Relaxed surfaces of BaHf6Ta2Sb4S24 (P-1)

Miller indices refer to the conventional cell with roughly a = 9.3 Å, b = 7.3 Å, c = 27.9 Å, alpha = 90.4°, beta = 88.6°, gamma = 89.8°. A slab's termination, or an adsorbate's site, needn't be the most stable one. Unless it was free, the lattice is the bulk crystal's, which may come from another functional.

A (001) slab (2 Ba, 12 Hf, 48 S, 8 Sb and 4 Ta atoms), relaxed in r2SCAN with the first 48 atoms held:
74
Lattice="7.3413 0 0 0.03 9.2722 0 0 0 42.9923" pbc="T T F"
S 4.513 4.85 12.333
S 0.981 4.769 12.43
Sb 4.559 0.773 13.513
S 2.695 2.317 13.945
S 6.398 2.263 14.004
S 6.405 7.053 14.711
S 2.697 6.882 14.757
Sb 4.63 5.459 15.133
S 0.909 0.259 16.388
S 4.448 0.261 16.426
Hf 2.645 7.761 17.018
Hf 6.439 7.911 17.012
S 6.375 3.061 17.752
S 4.576 6.293 17.762
S 2.684 3.126 17.891
S 0.836 6.395 17.954
Hf 0.765 1.542 18.583
Hf 4.625 1.582 18.597
S 6.374 9.186 19.343
S 2.746 9.163 19.366
Ba 6.378 5.203 20.195
Sb 2.68 3.994 20.271
S 0.829 2.575 20.914
S 4.547 2.603 20.923
S 4.531 7.206 21.942
S 0.802 7.328 21.88
Sb 2.706 8.835 21.939
S 6.267 4.849 23.427
S 2.711 4.774 23.516
Hf 0.837 6.403 24.185
Ta 4.563 6.574 24.311
S 0.834 2.039 24.708
S 2.733 7.97 24.844
S 4.401 1.92 24.96
S 6.3 7.85 25.096
Ta 2.571 3.315 25.492
Hf 6.296 3.487 25.619
S 4.423 5.116 26.287
S 0.867 5.041 26.376
Sb 4.428 1.054 27.864
S 6.332 2.562 27.924
S 2.603 2.683 27.861
S 2.587 7.286 28.881
S 6.305 7.314 28.89
Sb 4.454 5.895 29.533
Ba 0.756 4.686 29.608
S 4.388 0.727 30.437
S 0.76 0.703 30.461
S 4.658 7.135 8.034
S 0.977 7.194 7.968
Sb 2.797 8.573 8.731
S 6.389 4.487 9.43
S 2.872 4.435 9.573
Hf 1.022 6.034 10.119
Ta 4.865 6.169 10.178
S 0.925 1.748 10.786
S 4.514 1.64 11.017
S 2.848 7.607 11.024
S 6.465 7.471 11.135
Ta 2.543 3.109 11.687
Hf 6.391 3.185 11.755
Hf 2.524 8.341 31.233
Hf 6.38 8.343 31.205
S 6.32 3.42 31.825
S 4.46 6.763 31.914
S 2.594 3.571 31.969
S 0.765 6.825 32.05
Hf 0.713 1.927 32.839
Hf 4.523 2.084 32.839
S 2.675 0.358 33.387
S 6.219 0.32 33.46
Sb 2.516 4.483 34.327
S 0.761 2.995 35.038
S 4.458 3.193 34.986

A (102) slab (4 Ba, 24 Hf, 96 S, 16 Sb and 8 Ta atoms), relaxed in r2SCAN with the first 86 atoms held:
148
Lattice="7.3413 0 0 0.2973 33.1629 0 0 0 33.2963" pbc="T T F"
S 0.967 2.093 12.185
S 4.595 2.126 12.192
S 6.539 5.232 12.377
S 2.81 5.351 12.445
S 6.635 21.794 12.401
S 2.932 21.873 12.415
S 4.739 12.775 13.05
S 1.009 12.894 13.119
S 4.914 29.416 13.081
S 1.211 29.495 13.095
S 2.954 16 13.304
S 6.582 16.033 13.311
Hf 1.224 27.092 13.531
S 3.16 32.615 13.469
S 6.699 32.584 13.491
S 1.074 7.874 13.626
S 4.631 7.99 13.641
Hf 1.045 10.454 13.587
S 1.219 24.473 13.659
S 4.75 24.598 13.674
Ta 5.073 27.13 13.662
Ta 4.771 10.441 13.799
Hf 1.002 17.551 14.27
Hf 4.862 17.561 14.312
Sb 2.913 13.658 14.42
Hf 0.903 0.822 14.517
Hf 4.697 0.907 14.64
Sb 3.05 29.887 14.613
Ba 0.963 4.964 15.075
S 6.613 19.072 15.098
S 2.921 18.99 15.228
S 3.108 27.319 15.233
S 6.505 2.434 15.284
S 6.507 10.47 15.297
S 2.94 10.747 15.261
S 6.693 27.104 15.267
S 2.765 2.328 15.473
Sb 4.867 22.572 15.701
Sb 4.662 5.681 16.051
S 1.066 16.15 16.399
S 4.785 16.157 16.428
S 1.233 32.513 16.483
S 4.941 32.644 16.602
S 2.935 23.658 16.694
S 6.643 23.788 16.813
S 2.794 6.981 16.869
S 6.513 6.988 16.897
Sb 2.917 17.458 17.245
Sb 2.712 0.566 17.596
S 4.814 20.81 17.823
S 4.639 12.391 18.035
S 1.071 12.668 17.999
S 1.074 20.704 18.013
S 1.183 29.197 18.029
S 4.657 4.148 18.068
S 4.768 28.982 18.063
S 0.966 4.067 18.198
Ba 6.615 18.175 18.222
Hf 2.882 22.231 18.656
Sb 4.826 26.414 18.683
Hf 6.676 22.316 18.779
Sb 4.665 9.48 18.877
Hf 2.716 5.577 18.985
Hf 6.576 5.587 19.027
Ta 2.808 12.698 19.497
Ta 2.803 29.171 19.634
S 3.126 31.703 19.622
S 6.657 31.828 19.638
Hf 6.534 12.684 19.709
S 2.948 15.148 19.656
S 6.505 15.264 19.671
S 1.177 23.717 19.805
S 4.716 23.686 19.827
Hf 6.652 29.209 19.765
S 0.997 7.105 19.985
S 4.625 7.138 19.992
S 6.569 10.245 20.177
S 2.84 10.363 20.246
S 6.665 26.806 20.202
S 2.962 26.885 20.216
S 0.944 1.344 20.895
S 4.647 1.266 20.881
S 4.769 17.788 20.851
S 1.039 17.906 20.92
S 2.984 21.012 21.104
S 6.612 21.045 21.112
Sb 4.856 17.338 8.041
Sb 4.654 1.084 8.316
S 2.89 18.492 8.801
S 6.614 18.68 8.953
S 2.766 2.272 9.233
S 6.461 2.344 9.326
S 4.778 15.69 9.975
S 4.932 32.443 10.059
S 4.621 7.421 10.226
S 1.049 7.67 10.204
S 1.017 15.641 10.191
S 4.751 23.993 10.238
S 1.14 24.2 10.229
S 1.222 32.316 10.29
Ba 6.628 13.193 10.721
Hf 2.828 17.184 10.87
Sb 4.768 21.537 10.884
Sb 4.654 4.315 11.007
Hf 6.653 17.307 11.008
Hf 2.663 0.588 11.122
Hf 6.568 0.606 11.189
Ta 2.812 7.629 11.703
S 6.475 10.271 11.849
S 3.093 26.675 11.825
S 6.621 26.814 11.821
Hf 6.528 7.608 11.893
S 2.917 10.132 11.888
Ta 2.735 24.27 11.855
S 4.671 18.594 11.975
S 1.145 18.691 11.955
Hf 6.609 24.213 11.97
S 6.433 4.447 21.342
S 2.908 4.544 21.321
Hf 1.267 32.088 21.326
S 1.103 12.868 21.447
S 4.662 13.006 21.408
Hf 1.051 15.53 21.403
Ta 5.141 32.032 21.442
S 1.255 29.487 21.475
S 4.783 29.626 21.471
Ta 4.767 15.509 21.593
Hf 1.011 22.532 22.107
Hf 4.916 22.551 22.175
Hf 0.926 5.831 22.288
Sb 2.924 18.824 22.289
Sb 2.81 1.601 22.412
Hf 4.751 5.955 22.426
Ba 0.95 9.945 22.575
S 6.654 23.985 23.007
S 6.561 7.498 23.106
S 6.529 15.468 23.092
S 2.957 15.717 23.071
S 6.736 32.101 23.068
S 3.125 32.308 23.058
S 2.944 23.858 23.237
S 2.8 7.448 23.321
S 1.118 20.794 23.97
S 4.813 20.866 24.064
S 0.965 4.458 24.343
S 4.688 4.646 24.495
Sb 2.925 22.054 24.981
Sb 2.722 5.8 25.256

A (101) slab (4 Ba, 24 Hf, 96 S, 16 Sb and 8 Ta atoms), relaxed in r2SCAN with the first 113 atoms held:
148
Lattice="7.3413 0 0 0.2673 29.2113 0 0 0 38.5899" pbc="T T F"
S 6.432 5.116 12.617
S 2.893 5.151 12.604
S 6.569 11.013 13.095
Ta 2.808 13.559 13.094
S 2.84 11.109 13.193
Hf 6.534 13.489 13.295
Ba 6.615 19.178 13.328
S 2.935 24.869 13.32
S 6.643 24.963 13.47
S 4.814 21.824 13.648
S 1.074 21.671 13.802
S 2.948 15.878 13.902
S 6.505 15.986 13.947
Hf 0.933 6.192 13.98
Hf 4.727 6.241 14.121
Hf 2.882 22.97 14.83
S 1.104 13.226 15.004
S 4.661 13.333 15.049
Hf 6.676 23.02 14.971
S 6.535 7.54 15.149
S 2.795 7.387 15.304
S 0.966 4.248 15.481
S 4.674 4.342 15.631
Ba 0.993 10.034 15.623
Hf 1.075 15.722 15.656
S 4.769 18.102 15.758
Ta 4.801 15.652 15.857
S 1.039 18.198 15.856
Sb 4.826 26.995 15.973
S 4.501 0.424 16.061
S 0.915 0.64 16.086
S 1.177 24.096 16.334
S 4.716 24.06 16.347
Sb 4.692 10.464 16.756
Sb 2.742 5.123 16.878
S 2.984 21.142 16.864
S 6.612 21.172 16.88
S 6.537 15.281 17.308
S 2.97 15.558 17.348
Sb 2.943 18.588 17.314
S 6.665 26.967 17.541
Ta 2.536 0.186 17.626
S 2.962 27.039 17.576
Hf 6.385 0.188 17.762
S 2.824 11.499 17.891
S 6.543 11.499 17.92
Hf 1.032 22.379 18.209
S 2.858 2.63 18.29
S 6.39 2.746 18.339
S 4.687 8.448 18.29
Hf 4.892 22.378 18.252
S 0.996 8.335 18.393
S 6.642 23.623 19.414
S 0.981 0.001 19.468
S 4.513 0.118 19.517
S 2.951 23.51 19.517
Hf 2.746 9.581 19.555
Hf 6.606 9.579 19.598
S 1.096 20.46 19.887
S 4.815 20.46 19.916
Hf 0.987 2.559 20.045
Ta 4.836 2.562 20.181
S 4.677 4.92 20.231
S 0.974 4.992 20.266
Sb 4.695 13.371 20.493
S 4.669 16.401 20.459
S 1.101 16.677 20.499
S 1.027 10.787 20.927
S 4.655 10.816 20.943
Sb 4.897 26.836 20.929
Sb 2.947 21.494 21.051
S 2.923 7.898 21.46
S 6.462 7.863 21.473
S 6.456 2.107 21.721
S 2.87 2.324 21.746
Sb 2.812 4.964 21.834
S 6.599 13.76 21.951
S 2.87 13.856 22.049
Ta 2.838 16.306 21.95
Hf 6.564 16.236 22.151
Ba 6.645 21.925 22.184
S 2.965 27.616 22.176
S 6.673 27.71 22.326
S 4.844 24.571 22.503
S 1.104 24.418 22.658
Hf 0.962 8.939 22.836
S 2.978 18.625 22.758
S 6.535 18.733 22.803
Hf 4.757 8.988 22.977
Hf 2.912 25.718 23.686
Hf 6.706 25.767 23.827
S 1.134 15.973 23.86
S 4.69 16.08 23.905
S 6.565 10.288 24.005
S 2.825 10.134 24.159
S 0.996 6.995 24.337
S 4.704 7.089 24.487
Ba 1.023 12.781 24.479
Hf 1.105 18.47 24.512
S 4.799 20.85 24.614
Ta 4.831 18.4 24.713
S 1.069 20.945 24.712
Sb 4.589 0.531 24.829
S 4.531 3.171 24.917
S 0.945 3.387 24.942
S 1.207 26.843 25.19
S 4.746 26.808 25.203
Sb 2.772 7.87 25.734
S 3.014 23.89 25.72
S 6.642 23.919 25.735
S 6.567 18.028 26.164
S 3 18.305 26.203
Sb 2.973 21.335 26.17
Sb 4.646 8.238 8.184
S 4.66 6.006 9.319
S 2.798 9.106 9.448
S 0.951 5.831 9.492
S 6.489 9.137 9.492
Hf 2.696 6.888 10.792
Hf 6.596 6.939 10.787
Sb 4.679 10.499 11.538
S 4.637 13.728 11.625
S 1.055 13.989 11.656
S 0.99 8.086 12.193
S 4.614 8.086 12.205
Sb 4.869 23.974 12.214
S 6.409 0.507 26.415
S 2.701 0.596 26.421
Ta 2.613 2.921 26.443
Hf 6.44 2.907 26.64
S 2.859 5.446 27.093
S 6.489 5.56 27.073
Hf 1.047 25.065 27.115
Hf 4.94 25.061 27.186
S 1.033 2.832 28.341
S 4.533 2.966 28.35
S 6.681 26.285 28.31
S 1.134 22.979 28.515
S 2.975 26.114 28.505
S 4.848 23.013 28.616
Ta 4.942 5.319 28.798
Hf 1.041 5.376 28.887
S 4.686 7.752 28.888
S 0.98 7.846 29.053
Sb 2.951 23.947 29.776
S 6.452 4.981 30.481
Sb 2.897 7.689 30.509
S 2.902 5.203 30.591

A (10-2) slab (4 Ba, 24 Hf, 96 S, 16 Sb and 8 Ta atoms), relaxed in r2SCAN with the first 84 atoms held:
148
Lattice="7.3413 0 0 0.1774 33.8461 0 0 0 33.2118" pbc="T T F"
S 4.69 29.962 12.178
S 2.794 9.693 12.462
S 6.513 9.67 12.479
S 2.875 26.814 12.482
S 6.583 26.754 12.648
S 0.966 1.842 12.92
S 4.674 1.783 13.087
S 1.036 18.927 13.089
S 4.755 18.904 13.107
S 2.918 15.537 13.428
S 3.036 32.481 13.39
Hf 0.933 4.225 13.516
S 6.475 15.568 13.54
S 6.568 32.515 13.511
Hf 4.727 4.145 13.642
Hf 0.972 21.433 13.556
Hf 4.832 21.399 13.582
S 4.656 23.936 13.722
S 1.117 23.969 13.742
S 0.997 6.868 13.784
S 4.625 6.874 13.817
Hf 1.045 14.064 14.392
Hf 1.164 31.06 14.422
Sb 2.742 1.288 14.473
Ta 4.771 13.863 14.462
Ta 5.013 30.955 14.508
Sb 2.887 18.654 14.623
S 6.507 12.493 15.07
S 6.633 29.464 15.106
S 2.795 3.927 15.274
S 6.535 4.143 15.299
S 2.94 12.634 15.311
S 2.891 21.107 15.254
S 6.583 21.258 15.279
S 3.048 29.579 15.291
Sb 4.665 8.81 15.543
Ba 6.585 18.032 15.662
Sb 4.766 26.048 15.794
S 4.739 15.458 16.324
S 4.854 32.376 16.39
S 1.009 15.44 16.46
S 1.151 32.393 16.469
S 6.605 24.8 16.743
S 6.569 7.907 16.752
S 2.902 24.817 16.821
S 2.84 7.89 16.888
Sb 2.99 31.145 17.418
Ba 0.993 5.316 17.55
Sb 2.913 14.538 17.669
S 0.996 2.089 17.933
S 4.639 10.714 17.901
S 1.044 19.204 17.913
S 4.784 19.421 17.937
S 4.708 27.615 17.921
S 4.687 2.24 17.957
S 1.071 10.854 18.142
S 1.123 27.729 18.106
Sb 4.692 4.693 18.589
Sb 4.837 22.06 18.739
Ta 2.743 26.239 18.703
Hf 6.534 9.284 18.82
Ta 2.808 9.485 18.75
Hf 6.592 26.133 18.79
S 2.954 16.474 19.395
S 6.582 16.48 19.428
S 6.639 33.225 19.47
S 3.1 33.257 19.49
Hf 2.746 1.949 19.63
Hf 2.852 19.203 19.57
Hf 6.606 1.914 19.656
S 1.104 7.779 19.672
Hf 6.646 19.122 19.696
S 1.189 24.678 19.7
S 4.661 7.81 19.784
S 4.72 24.712 19.822
S 2.824 4.443 20.105
S 6.543 4.42 20.123
S 2.905 21.564 20.125
S 6.613 21.505 20.291
S 1.173 30.439 20.564
S 1.066 13.678 20.732
S 4.785 13.655 20.75
S 4.882 30.38 20.73
S 3.066 27.232 21.033
Sb 4.62 14.296 8.289
Sb 4.736 31.39 8.311
S 6.56 13.105 9.093
S 6.595 30.079 9.068
S 2.785 13.048 9.237
S 2.884 30.071 9.163
Ba 0.961 10.487 10.101
S 4.584 15.915 10.18
S 0.969 7.403 10.266
S 4.661 7.541 10.299
S 1.013 24.504 10.271
S 4.77 24.663 10.269
S 4.692 32.907 10.285
S 1.038 16.02 10.498
S 1.101 32.942 10.501
Sb 4.654 9.974 10.992
Sb 4.78 27.108 11.054
Ta 2.664 31.413 11.131
Hf 6.517 14.509 11.214
Ta 2.665 14.572 11.243
Hf 6.529 31.363 11.173
S 6.432 4.641 11.782
S 2.895 4.661 11.823
S 2.916 21.732 11.827
S 6.556 21.706 11.783
Hf 2.813 24.285 11.89
Hf 2.733 7.078 11.993
Hf 6.58 7.111 12.012
Hf 6.648 24.335 11.999
S 1.028 12.939 12.078
S 4.629 13.015 12.135
S 1.141 29.873 12.062
S 2.949 10.333 21.076
S 6.551 10.408 21.133
S 6.615 27.32 21.15
Hf 0.998 16.236 21.2
Hf 4.845 16.27 21.219
Hf 1.108 32.859 21.213
Hf 4.943 32.909 21.321
S 1.022 1.641 21.429
S 4.663 1.616 21.385
S 1.147 18.706 21.43
S 4.683 18.686 21.389
Hf 1.062 8.838 21.997
Ta 4.914 8.775 21.969
Hf 1.227 25.83 22.038
Ta 5.092 25.78 22.081
Sb 2.925 13.373 22.22
Sb 2.976 30.086 22.158
S 6.541 7.327 22.713
S 6.655 24.251 22.711
S 2.918 15.807 22.913
S 6.61 15.944 22.946
S 3.064 24.286 22.927
S 2.987 32.531 22.943
S 6.743 32.69 22.941
S 2.995 7.432 23.032
Ba 6.617 12.861 23.111
S 4.794 10.3 23.975
S 4.872 27.123 24.049
S 1.019 10.242 24.118
S 1.161 27.115 24.144
Sb 2.959 9.051 24.923
Sb 3.02 25.803 24.901

A (010) slab (4 Ba, 24 Hf, 96 S, 16 Sb and 8 Ta atoms), relaxed in r2SCAN with the first 74 atoms held:
148
Lattice="9.2722 0 0 0.6164 27.9007 0 0 0 32.4802" pbc="T T F"
S 6.398 6.995 13.445
Hf 1.544 7.625 13.395
S 7.33 10.921 13.442
Hf 1.98 21.832 13.446
S 4.772 1.47 13.548
S 0.262 5.429 13.525
S 2.578 9.954 13.475
Hf 6.405 13.226 13.5
S 2.042 13.748 13.515
Ba 4.689 18.649 13.471
S 0.705 19.502 13.494
S 6.831 21.092 13.487
S 2.839 24.133 13.496
S 7.629 24.841 13.494
Hf 6.697 27.098 13.53
S 2.347 27.759 13.478
S 5.043 15.416 13.552
Ta 3.072 0.734 15.102
Hf 7.77 6.043 15.241
Hf 8.315 20.232 15.225
S 2.326 2.97 15.282
S 6.891 3.782 15.277
S 3.135 6.916 15.303
Sb 4.003 9.295 15.316
Sb 8.844 10.964 15.341
Ta 3.324 14.518 15.254
S 2.692 16.887 15.308
S 7.295 17.906 15.286
S 3.605 21.067 15.296
Sb 4.438 23.696 15.263
Sb 9.124 25.316 15.332
S 9.171 8.391 15.358
S 4.782 12.541 15.373
S 7.979 13.868 15.395
S 9.637 22.402 15.416
S 5.048 26.495 15.402
S 8.258 27.811 15.414
S 1.654 0.027 17.066
S 4.864 1.343 17.078
Sb 0.788 2.522 17.148
S 0.276 5.436 17.064
S 1.934 13.97 17.085
S 5.13 15.297 17.108
Sb 1.068 16.874 17.139
S 0.741 19.447 17.122
Sb 5.474 4.141 17.217
S 6.307 6.771 17.184
S 2.618 9.931 17.194
S 7.221 10.951 17.172
Ta 6.589 13.32 17.226
Sb 5.91 18.542 17.164
S 6.778 20.922 17.177
Hf 2.142 21.795 17.239
S 3.022 24.056 17.203
S 7.586 24.868 17.198
Hf 1.597 7.606 17.255
Ta 6.84 27.103 17.379
S 4.869 12.421 18.928
S 5.14 26.368 18.932
S 7.565 0.079 19.002
Hf 3.215 0.739 18.951
S 2.283 2.997 18.986
S 7.074 3.704 18.984
Hf 7.932 6.005 19.035
S 3.081 6.746 18.993
S 9.207 8.336 18.986
Ba 5.224 9.188 19.01
S 7.871 14.09 18.965
Hf 3.507 14.612 18.98
S 2.582 16.917 19.039
S 7.334 17.883 19.005
S 3.515 20.843 19.035
S 9.65 22.409 18.955
Hf 8.368 20.213 19.085
S 6.797 4.19 7.572
S 9.114 8.134 7.553
Sb 8.718 11.292 8.047
Hf 7.939 6.209 8.295
S 8.367 13.714 8.44
S 7.814 27.062 8.422
S 6.702 11.022 9.403
S 1.319 10.61 9.531
S 5.03 14.912 9.542
Sb 5.419 4.365 9.626
S 4.699 1.605 9.701
S 6.251 6.926 9.822
S 0.309 5.613 9.861
Hf 1.003 8.202 9.853
Sb 0.283 1.286 9.998
Sb 5.308 20.202 9.989
Ta 6.656 13.404 10.051
S 6.962 21.938 10.064
S 2.311 27.289 10.058
Ta 6.763 27.772 10.182
S 6.884 18.579 11.035
S 2.831 7.331 11.213
S 1.762 2.718 11.296
S 6.888 3.818 11.434
S 2.726 16.911 11.399
S 5.357 26.393 11.414
Hf 3.101 0.722 11.586
S 0.585 22.455 11.588
Ba 5.265 9.384 11.684
S 4.88 12.445 11.67
Hf 3.574 14.841 11.711
Hf 8.258 20.605 11.683
S 7.7 0.477 11.795
Hf 7.88 6.05 11.789
S 8.903 8.464 11.793
S 7.898 14.219 11.799
S 3.714 20.918 11.76
S 6.198 6.92 20.72
S 2.014 13.619 20.681
S 1.01 19.374 20.687
Hf 2.032 21.788 20.691
S 2.212 27.361 20.685
Hf 1.655 7.233 20.797
Hf 6.338 12.997 20.769
S 5.033 15.392 20.81
Ba 4.647 18.454 20.796
S 9.327 5.383 20.892
Hf 6.812 27.116 20.894
S 3.024 24.02 21.046
S 4.555 1.445 21.066
S 7.187 10.927 21.081
S 8.15 25.12 21.184
S 7.081 20.507 21.268
S 3.028 9.259 21.445
Ta 3.149 0.066 22.298
S 7.601 0.549 22.422
S 2.95 5.899 22.416
Ta 3.257 14.433 22.429
Sb 4.605 7.635 22.491
Sb 9.629 26.552 22.482
Hf 8.909 19.636 22.627
S 9.603 22.225 22.619
S 3.662 20.912 22.658
S 5.213 26.233 22.779
S 4.882 12.925 22.939
S 8.593 17.228 22.949
Sb 4.493 23.472 22.854
S 3.211 16.816 23.077
S 1.545 14.123 24.04
S 2.098 0.776 24.058
Hf 1.973 21.629 24.185
Sb 1.194 16.546 24.433
S 0.798 19.703 24.927
S 3.115 23.648 24.909

A (010) slab (6 Ba, 36 Hf, 144 S, 24 Sb and 12 Ta atoms), relaxed in r2SCAN with the first 74 atoms held:
222
Lattice="9.2722 0 0 0.6164 27.9007 0 0 0 39.8212" pbc="T T F"
S 1.654 0.027 17.066
S 4.864 1.343 17.078
Sb 0.788 2.522 17.148
S 0.276 5.436 17.064
S 1.934 13.97 17.085
S 5.13 15.297 17.108
Sb 1.068 16.874 17.139
S 0.741 19.447 17.122
Sb 5.474 4.141 17.217
S 6.307 6.771 17.184
S 2.618 9.931 17.194
S 7.221 10.951 17.172
Ta 6.589 13.32 17.226
Sb 5.91 18.542 17.164
S 6.778 20.922 17.177
Hf 2.142 21.795 17.239
S 3.022 24.056 17.203
S 7.586 24.868 17.198
Hf 1.597 7.606 17.255
Ta 6.84 27.103 17.379
S 4.869 12.421 18.928
S 5.14 26.368 18.932
S 7.565 0.079 19.002
Hf 3.215 0.739 18.951
S 2.283 2.997 18.986
S 7.074 3.704 18.984
Hf 7.932 6.005 19.035
S 3.081 6.746 18.993
S 9.207 8.336 18.986
Ba 5.224 9.188 19.01
S 7.871 14.09 18.965
Hf 3.507 14.612 18.98
S 2.582 16.917 19.039
S 7.334 17.883 19.005
S 3.515 20.843 19.035
S 9.65 22.409 18.955
Hf 8.368 20.213 19.085
Hf 1.568 7.562 20.736
S 6.421 6.932 20.786
S 2.602 9.891 20.816
S 7.354 10.858 20.783
Hf 6.429 13.163 20.841
Ba 4.712 18.586 20.812
S 0.729 19.439 20.835
S 6.855 21.029 20.828
Hf 2.004 21.769 20.787
S 2.862 24.07 20.837
S 7.653 24.778 20.835
S 2.371 27.696 20.819
S 4.796 1.407 20.889
S 0.286 5.366 20.866
S 2.065 13.685 20.856
S 5.067 15.353 20.893
Hf 6.721 27.035 20.871
Ta 3.096 0.671 22.443
S 2.35 2.907 22.623
S 6.914 3.719 22.618
Hf 7.794 5.98 22.582
S 3.158 6.853 22.644
Ta 3.347 14.455 22.595
S 2.716 16.824 22.649
S 7.318 17.843 22.627
Hf 8.339 20.169 22.566
S 3.629 21.004 22.637
Sb 4.462 23.633 22.604
S 9.195 8.328 22.699
Sb 4.026 9.232 22.657
Sb 8.868 10.901 22.682
S 4.806 12.478 22.714
S 8.002 13.805 22.736
Sb 9.148 25.253 22.673
S 5.072 26.432 22.743
S 9.66 22.339 22.757
S 8.282 27.748 22.755
S 8.876 8.071 7.547
S 6.645 4.061 7.67
Sb 8.673 11.245 7.99
Hf 7.75 6.121 8.342
S 8.481 13.675 8.496
S 7.7 26.846 8.6
S 1.267 10.554 9.418
S 6.669 11.026 9.388
S 5.263 14.966 9.608
S 4.583 1.476 9.745
Sb 5.274 4.157 9.74
Hf 0.831 8.166 9.803
S 0.177 5.588 9.877
S 6.089 6.836 9.882
Sb 5.066 21.059 9.876
Sb 0.188 1.045 10.011
Ta 6.799 13.363 10.108
S 2.211 27.033 10.19
Ta 6.688 27.69 10.327
S 6.762 19.396 10.624
S 6.344 22.92 10.668
S 2.709 7.44 11.16
S 1.645 2.527 11.291
S 2.873 16.906 11.378
S 9.708 22.81 11.448
S 6.816 3.762 11.525
S 3.313 20.646 11.55
S 5.324 26.328 11.585
Hf 2.962 0.531 11.665
S 8.728 8.489 11.736
Ba 5.271 9.343 11.68
S 4.947 12.449 11.724
Hf 7.742 6.022 11.824
Hf 3.836 14.896 11.763
Hf 7.813 21.302 11.772
S 7.664 0.496 11.854
S 8.043 14.064 11.91
S 9.606 19.776 13.137
Hf 1.845 21.893 13.133
Ba 4.788 18.595 13.206
Hf 1.439 7.804 13.331
S 2.461 10.104 13.426
S 2.2 13.881 13.436
S 3.01 24.046 13.432
S 4.687 1.414 13.472
S 0.248 5.5 13.452
S 6.251 6.927 13.52
S 7.672 24.909 13.505
S 7.313 10.84 13.574
Hf 6.448 13.158 13.575
S 5.241 15.449 13.695
S 2.297 27.619 13.662
S 6.566 21.322 13.836
Hf 6.707 27.116 13.767
Ta 3.099 0.744 15.134
S 3.052 7.023 15.124
Hf 8.32 20.26 15.149
Sb 3.93 9.437 15.242
S 2.323 2.978 15.27
S 6.925 3.778 15.281
Hf 7.772 6.042 15.294
S 9.154 8.405 15.33
Ta 3.332 14.58 15.288
S 2.696 16.935 15.306
S 7.314 17.941 15.266
S 3.48 20.987 15.268
Sb 4.433 23.386 15.274
Sb 8.873 11.03 15.4
S 4.771 12.549 15.445
S 9.671 22.448 15.368
Sb 9.199 25.15 15.367
S 8.062 13.823 15.463
S 5.059 26.5 15.457
S 8.303 27.834 15.484
S 2.25 27.841 24.337
S 4.877 1.275 24.364
S 1.874 13.952 24.358
S 5.165 15.226 24.376
Sb 1.063 16.745 24.421
Sb 0.737 2.625 24.455
Sb 5.503 4.389 24.547
S 0.265 5.326 24.453
S 7.24 10.84 24.515
Ta 6.604 13.195 24.533
S 0.782 19.369 24.491
Hf 2.164 21.732 24.527
S 3.011 23.997 24.54
S 6.456 6.788 24.553
S 2.622 9.833 24.555
Sb 6.006 18.337 24.579
S 7.613 24.797 24.551
Hf 1.616 7.515 24.672
S 6.884 20.752 24.698
Ta 6.837 27.03 24.687
S 3.37 6.453 25.985
Hf 3.229 0.658 26.054
S 4.695 12.325 26.126
S 7.639 0.156 26.16
Hf 3.488 14.616 26.246
S 2.623 16.935 26.247
S 2.264 2.865 26.316
S 3.685 20.848 26.301
S 5.249 26.361 26.349
S 6.926 3.729 26.389
S 7.736 13.894 26.385
S 7.475 17.671 26.395
S 9.688 22.275 26.369
Hf 8.497 19.971 26.49
Ba 5.148 9.18 26.616
Hf 8.091 5.882 26.688
S 0.33 7.999 26.684
S 1.893 13.711 27.911
Hf 2.123 6.473 28.049
Hf 2.194 21.753 27.997
S 2.272 27.278 27.967
Hf 6.1 12.879 28.058
S 4.989 15.326 28.097
Ba 4.665 18.432 28.141
S 1.208 19.286 28.085
S 4.612 1.447 28.236
Hf 6.974 27.244 28.157
S 6.623 7.129 28.272
S 3.12 24.013 28.296
S 0.228 4.964 28.374
S 7.063 10.868 28.443
S 8.291 25.248 28.53
S 7.227 20.335 28.661
S 3.592 4.855 29.153
S 3.174 8.379 29.197
Ta 3.248 0.085 29.494
S 7.725 0.741 29.631
Ta 3.137 14.412 29.713
Sb 9.748 26.73 29.81
Sb 4.87 6.716 29.945
S 3.847 20.939 29.939
S 9.759 22.187 29.944
Hf 9.105 19.609 30.018
Sb 4.663 23.617 30.081
S 5.354 26.298 30.076
S 4.673 12.808 30.213
S 3.268 16.748 30.433
S 8.669 17.221 30.403
S 2.236 0.929 31.221
S 1.455 14.1 31.325
Hf 2.186 21.654 31.479
Sb 1.263 16.53 31.832
S 3.291 23.713 32.151
S 1.06 19.703 32.274
